Relaxed crystal structures

VSCl3 (P2/c), relaxed in r2SCAN+U+rVV10:
{"group": "P2/c", "cell": {"a": 6.248, "b": 6.373, "c": 11.658, "beta": 98.83}, "sites": [["V", "4g", 0.9177, 0.1404, 0.3592], ["S", "4g", 0.1441, 0.4074, 0.2989], ["Cl", "4g", 0.2443, 0.944, 0.2988], ["Cl", "4g", 0.1528, 0.1821, 0.5386], ["Cl", "4g", 0.6459, 0.2982, 0.4262]]}
